Relaxed structures from a DFT study of the etch step (*O)2SiCl2 + HF(g) → (*O)SiCl2F + *OH (HF breaking the Si-O back bond; once the site has reacted with 1 HCl) on α-cristobalite SiO2(101) with 4.9 single silanols per nm²

They can include metastable forms, forms that only their symmetry keeps from distorting, and reference structures, such as a clean host or a free molecule. Many lattices were held, and may come from another functional. Learned potentials proposed many of the starting structures, and made any amorphous part.

A slab (2 Cl, 1 F, 17 H, 63 O and 32 Si atoms), relaxed in r2SCAN+rVV10 with the first 40 atoms held:
115
Lattice="12.8567 0 0 -2.0524 12.6918 0 0 0 22.5" pbc="T T F"
H 7.08 2.814 6
H 3.353 5.987 6
H -0.375 9.16 6
H 8.755 12.333 6
H 1.73 0.184 6.474
H 10.859 3.357 6.474
H 7.132 6.53 6.474
H 3.405 9.703 6.474
O 5.86 1.102 7.332
O 2.133 4.275 7.332
O 11.262 7.448 7.332
O 7.535 10.621 7.332
Si 6.589 2.542 7.355
Si 2.862 5.715 7.355
Si -0.866 8.888 7.355
Si 8.264 12.061 7.355
Si 2.254 0.294 7.843
O 9.266 0.518 7.774
Si 11.383 3.467 7.843
O 5.539 3.691 7.774
Si 7.656 6.64 7.843
O 1.812 6.864 7.774
Si 3.929 9.813 7.843
O 10.942 10.037 7.774
O 0 2.816 7.898
O 9.129 5.989 7.898
O 5.402 9.162 7.898
O 1.675 12.335 7.898
Si 5.232 0.017 8.345
O 2.383 1.84 8.29
Si 1.505 3.19 8.345
O 11.512 5.013 8.29
Si 10.634 6.363 8.345
O 7.785 8.186 8.29
Si 6.907 9.536 8.345
O 4.058 11.358 8.29
O 7.806 2.577 8.414
O 4.078 5.75 8.414
O 0.351 8.923 8.414
O 9.48 12.096 8.414
Si 10.776 11.238 8.85
Si 9.106 1.718 8.851
O 10.408 2.671 8.869
Si 5.379 4.893 8.853
O 6.678 5.851 8.862
Si 1.651 8.066 8.855
O 2.954 9.022 8.865
O -0.775 12.189 8.865
O 1.545 3.875 9.804
O 10.667 7.052 9.804
O 6.947 10.158 9.828
O 5.257 0.605 9.851
O 5.207 4.298 10.343
O 10.528 10.671 10.339
O 8.928 1.124 10.362
O 1.461 7.498 10.356
H 5.472 12.052 10.933
O 0.124 2.23 11.227
O 9.071 5.545 11.209
Si 9.958 6.895 11.238
Si 4.509 0.45 11.282
Si 0.881 3.661 11.253
O 5.397 8.622 11.347
Si 6.218 10.008 11.263
O 1.591 11.764 11.263
O 5.193 11.264 11.422
O 3.549 1.735 11.51
O -0.156 4.862 11.564
O 9.003 8.154 11.555
Si 9.491 1.529 11.837
Si 5.683 4.561 11.872
Si 1.914 7.735 11.895
Si 11.028 10.902 11.861
O 9.63 3.124 12
O 10.923 0.864 12.133
O 7.162 3.965 12.139
O -0.396 10.191 12.057
O 5.774 6.142 12.175
O 3.374 7.117 12.171
O -1.628 12.472 12.184
Si 8.698 4.415 12.308
O 2.009 9.309 12.254
Si 1.125 10.658 12.349
Si 12.491 1.176 12.361
O 2.033 3.706 12.388
O 11.108 6.831 12.376
Si 4.923 7.495 12.424
O 7.367 10.068 12.399
O 5.558 0.469 12.513
H 4.119 12.406 12.519
Si 3.35 2.815 12.707
Si -0.422 5.969 12.719
Si 8.697 9.217 12.742
O 4.631 3.793 12.831
O 0.84 6.972 12.842
O 8.423 0.93 12.898
O 9.953 10.231 12.869
O -0.092 1.816 13.831
O 8.982 4.973 13.807
O 1.29 11.357 13.811
O 5.122 8.043 13.932
H 0.832 1.787 14.13
O 2.987 2.053 14.101
H 9.906 4.959 14.101
O -0.798 5.227 14.123
O 8.344 8.447 14.131
H 6.028 8.207 14.228
H 3.525 1.283 14.327
H -0.346 4.402 14.334
H 8.786 7.613 14.324
Si 8.077 0.895 14.464
H 1.371 10.778 14.573
F 6.973 1.963 14.801
Cl 5.324 11.761 14.962
Cl 9.72 1.346 15.549
